Relaxed point defects in BeInGaTe4 (I-4)

Each is one defect in a periodic cell, named by the atoms that it adds and removes. Nearby atoms may have rearranged, and its site needn't be the most stable one. Unless it was free, the lattice is the bulk crystal's, which may come from another functional.

Be in place of one In atom (Be9Ga8In7Te32, charge -1), relaxed in r2SCAN+rVV10:
56
Lattice="-11.7535 0 0 0 -11.7535 0 -5.8767 -5.8767 12.1623" pbc="T T T"
Ga -8.825 -2.942 0.024
Ga -2.927 -2.938 0.024
Be -11.771 -11.68 0.064
Ga -8.887 -8.798 0.109
Ga -2.873 -8.842 0.108
Be -11.734 -5.932 0.064
Te -7.413 -10.534 1.482
Te -4.332 -7.096 1.481
Te -7.441 -4.664 1.485
Te -1.553 -4.65 1.499
Te -10.193 -1.226 1.496
Te -4.303 -1.21 1.482
Te -1.38 -10.358 1.656
Te -10.369 -7.274 1.657
Be -11.753 -8.813 3.028
In -5.872 -8.815 3.05
In -11.752 -2.935 3.06
In -5.869 -2.938 3.05
Te -10.224 -10.205 4.418
Te -13.292 -7.416 4.405
Te -13.476 -13.113 4.577
Te -7.605 -13.092 4.565
Te -4.171 -10.405 4.585
Te -7.583 -7.215 4.559
Te -10.042 -4.508 4.6
Te -4.148 -4.536 4.589
Ga -11.736 -11.669 5.992
Be -14.624 -8.799 5.976
Be -8.889 -8.808 5.971
Ga -11.781 -5.96 5.997
Be -8.822 -14.671 6.055
Ga -5.889 -11.75 6.087
Ga -5.87 -5.887 6.087
Be -2.93 -2.945 6.057
Te -10.383 -13.398 7.505
Te -13.145 -10.041 7.546
Te -7.32 -10.025 7.497
Te -10.358 -7.581 7.548
Te -4.435 -7.604 7.506
Te -13.113 -4.218 7.508
Te -7.262 -4.16 7.548
Te -4.484 -13.463 7.553
In -14.684 -11.753 9.135
In -8.802 -11.755 9.132
In -14.691 -5.873 9.128
In -8.808 -5.876 9.133
Te -16.403 -16.049 10.678
Te -10.475 -16.027 10.698
Te -13.034 -13.354 10.724
Te -7.104 -13.332 10.703
Te -16.411 -10.217 10.709
Te -10.523 -10.171 10.669
Te -12.982 -7.451 10.686
Te -7.092 -7.406 10.729
Be -11.738 -17.612 12.142
Be -11.765 -11.758 12.143

Ga in place of one Be atom (Be7Ga9In8Te32, charge +1), relaxed in r2SCAN+rVV10:
56
Lattice="-11.7535 0 0 0 -11.7535 0 -5.8767 -5.8767 12.1623" pbc="T T T"
Ga -11.742 -11.747 0.001
Ga -8.773 -8.783 0.021
Ga -2.985 -2.982 0.024
Te -7.422 -10.523 1.468
Te -10.207 -7.109 1.47
Te -4.34 -7.089 1.492
Te -7.407 -4.669 1.495
Te -1.545 -4.653 1.472
Te -4.323 -1.232 1.466
Te -1.647 -10.451 1.574
Te -10.098 -1.313 1.58
In -11.72 -8.777 3.102
In -5.882 -8.814 3.063
In -11.786 -2.984 3.105
In -5.86 -2.947 3.062
Te -13.48 -13.098 4.576
Te -7.582 -13.111 4.577
Te -10.034 -10.41 4.593
Te -4.174 -10.396 4.605
Te -13.478 -7.214 4.585
Te -7.598 -7.231 4.581
Te -10.034 -4.545 4.599
Te -4.159 -4.525 4.604
Ga -11.757 -11.759 6.094
Ga -5.881 -11.761 6.1
Be -8.82 -8.813 6.057
Be -2.942 -8.81 6.059
Ga -11.755 -5.883 6.1
Ga -5.879 -5.886 6.091
Be -8.817 -2.938 6.051
Be -2.938 -2.935 6.061
Te -10.367 -13.476 7.547
Te -13.136 -10.037 7.55
Te -7.256 -4.16 7.549
Te -4.478 -13.462 7.563
Te -7.277 -10.055 7.552
Te -10.373 -7.602 7.559
Te -4.495 -7.599 7.56
Te -13.126 -4.158 7.556
In -8.828 -11.765 9.12
In -14.675 -11.749 9.122
In -14.659 -5.906 9.094
In -8.842 -5.85 9.091
Te -16.355 -15.948 10.563
Te -10.549 -10.179 10.647
Te -7.157 -7.546 10.591
Te -10.535 -16.048 10.656
Te -12.96 -13.326 10.666
Te -7.115 -13.332 10.679
Te -16.401 -10.178 10.662
Te -12.983 -7.463 10.68
Be -5.878 -11.753 12.139
Be -11.753 -11.749 12.142
Be -11.754 -5.876 12.136
Ga -8.86 -14.647 12.155
Ga -14.656 -8.879 12.157

Ga in place of one Be atom (Be7Ga9In8Te32, charge -1), relaxed in r2SCAN+rVV10:
56
Lattice="-11.7535 0 0 0 -11.7535 0 -5.8767 -5.8767 12.1623" pbc="T T T"
Be -11.71 -5.903 0.006
Ga -8.833 -2.913 0.043
Be -5.822 -0.013 0.011
Ga -2.96 -8.742 0.156
Te -10.252 -1.18 1.413
Te -7.377 -10.539 1.492
Te -10.138 -7.173 1.456
Te -4.425 -6.996 1.485
Te -1.507 -4.667 1.48
Te -7.434 -4.627 1.488
Te -4.255 -1.308 1.451
Te -1.82 -10.316 1.925
In -11.717 -2.908 3.03
In -5.856 -8.79 3.067
In -5.839 -2.973 3.064
In -11.653 -8.766 3.158
Te -7.61 -13.183 4.524
Te -4.116 -10.379 4.547
Te -13.448 -13.128 4.603
Te -7.589 -7.264 4.639
Te -13.446 -7.201 4.572
Te -9.994 -4.498 4.552
Te -4.145 -4.547 4.628
Te -9.988 -10.427 4.652
Ga -5.952 -11.649 6.01
Be -14.639 -8.816 6.012
Ga -11.777 -5.772 6.039
Be -8.763 -2.97 6.038
Be -2.972 -14.68 6.097
Ga -11.729 -11.792 6.119
Be -8.841 -8.81 6.149
Ga -5.86 -5.909 6.126
Te -4.562 -13.428 7.486
Te -10.466 -7.544 7.506
Te -10.293 -13.5 7.554
Te -13.148 -10.086 7.557
Te -4.416 -7.618 7.555
Te -7.269 -4.223 7.597
Te -13.139 -4.117 7.575
Te -7.289 -10.021 7.655
In -14.719 -11.826 9.096
In -8.87 -5.953 9.122
In -14.6 -5.901 9.113
In -8.793 -11.791 9.182
Te -16.208 -15.858 10.441
Te -7.232 -7.829 10.373
Te -12.928 -13.318 10.647
Te -10.595 -10.231 10.627
Te -10.446 -16.061 10.734
Te -7.092 -13.374 10.749
Te -16.364 -10.21 10.682
Te -12.952 -7.467 10.716
Ga -6.298 -17.432 11.949
Ga -14.585 -14.721 12.125
Be -11.828 -11.723 12.121
Ga -8.844 -8.94 12.104

In in place of one Be atom (Be7Ga8In9Te32, charge +1), loosely relaxed in r2SCAN+rVV10:
56
Lattice="-11.7535 0 0 0 -11.7535 0 -5.8767 -5.8767 12.1623" pbc="T T T"
In -11.735 -11.746 0.018
Ga -8.746 -8.762 0.006
Ga -3.003 -8.743 0.001
Ga -8.76 -3.029 0.005
Ga -3.002 -2.999 0.006
Te -7.424 -10.516 1.456
Te -10.202 -7.107 1.463
Te -4.355 -7.071 1.499
Te -7.39 -4.688 1.502
Te -1.549 -4.654 1.465
Te -4.321 -1.243 1.454
Te -1.738 -10.378 1.655
Te -10.003 -1.386 1.669
In -5.886 -8.814 3.061
In -11.722 -8.749 3.118
In -11.786 -3.012 3.123
In -5.855 -2.948 3.059
Te -13.481 -13.1 4.565
Te -7.57 -13.117 4.586
Te -10.04 -10.411 4.581
Te -4.187 -10.39 4.619
Te -13.486 -7.197 4.599
Te -7.599 -7.233 4.587
Te -10.028 -4.564 4.609
Te -4.159 -4.526 4.608
Ga -11.76 -11.761 6.083
Ga -5.884 -11.763 6.101
Be -8.826 -8.818 6.052
Be -2.947 -8.803 6.065
Ga -11.756 -5.881 6.108
Ga -5.88 -5.885 6.097
Be -8.815 -2.945 6.052
Be -2.933 -2.935 6.058
Te -10.368 -13.476 7.537
Te -7.284 -10.067 7.543
Te -13.136 -10.038 7.542
Te -4.475 -13.455 7.553
Te -10.384 -7.61 7.552
Te -4.498 -7.594 7.573
Te -7.26 -4.165 7.558
Te -13.111 -4.146 7.554
In -14.668 -11.751 9.118
In -8.837 -11.766 9.116
In -14.643 -5.896 9.085
In -8.859 -5.86 9.083
Te -16.301 -15.853 10.484
Te -7.206 -7.633 10.512
Te -10.566 -10.19 10.642
Te -10.531 -16.047 10.658
Te -12.936 -13.311 10.657
Te -7.125 -13.327 10.683
Te -16.391 -10.182 10.665
Te -12.987 -7.464 10.682
Be -5.878 -11.752 12.139
Be -11.751 -11.749 12.143
Be -11.753 -5.877 12.133

In in place of one Be atom (Be7Ga8In9Te32, charge -1), relaxed in r2SCAN+rVV10:
56
Lattice="-11.7535 0 0 0 -11.7535 0 -5.8767 -5.8767 12.1623" pbc="T T T"
Be -11.698 -5.909 0
Be -5.801 -0.017 0.007
Ga -8.838 -2.906 0.062
Ga -2.98 -8.706 0.188
Te -10.114 -7.179 1.44
Te -4.225 -1.303 1.449
Te -10.251 -1.178 1.421
Te -7.359 -10.554 1.492
Te -4.456 -6.964 1.514
Te -1.501 -4.682 1.477
Te -7.443 -4.617 1.507
Te -1.913 -10.227 2.039
In -11.72 -2.91 3.026
In -5.871 -8.787 3.072
In -5.819 -2.963 3.061
In -11.636 -8.739 3.166
Te -7.608 -13.19 4.523
Te -9.994 -4.507 4.54
Te -13.452 -13.131 4.599
Te -9.99 -10.442 4.636
Te -4.172 -10.386 4.59
Te -13.459 -7.199 4.58
Te -4.143 -4.549 4.636
Te -7.602 -7.272 4.65
Ga -5.971 -11.691 6.022
Be -14.656 -8.821 6.025
Ga -11.774 -5.777 6.025
Be -8.769 -2.984 6.036
Be -2.959 -14.688 6.096
Ga -11.73 -11.796 6.114
Be -8.846 -8.835 6.141
Ga -5.866 -5.912 6.129
Te -10.296 -13.508 7.549
Te -4.559 -13.431 7.477
Te -10.477 -7.565 7.483
Te -13.151 -10.088 7.555
Te -7.293 -10.068 7.636
Te -4.433 -7.627 7.566
Te -7.277 -4.234 7.606
Te -13.111 -4.122 7.565
In -14.707 -11.838 9.099
In -8.884 -5.982 9.112
In -14.566 -5.929 9.089
In -8.799 -11.814 9.198
Te -16.085 -15.768 10.341
Te -7.256 -7.896 10.323
Te -10.593 -10.232 10.633
Te -10.422 -16.066 10.742
Te -12.891 -13.299 10.657
Te -16.349 -10.218 10.685
Te -12.946 -7.475 10.729
Te -7.088 -13.391 10.763
In -6.399 -17.27 11.864
Ga -14.53 -14.721 12.125
Be -11.837 -11.696 12.139
Ga -8.838 -8.954 12.104
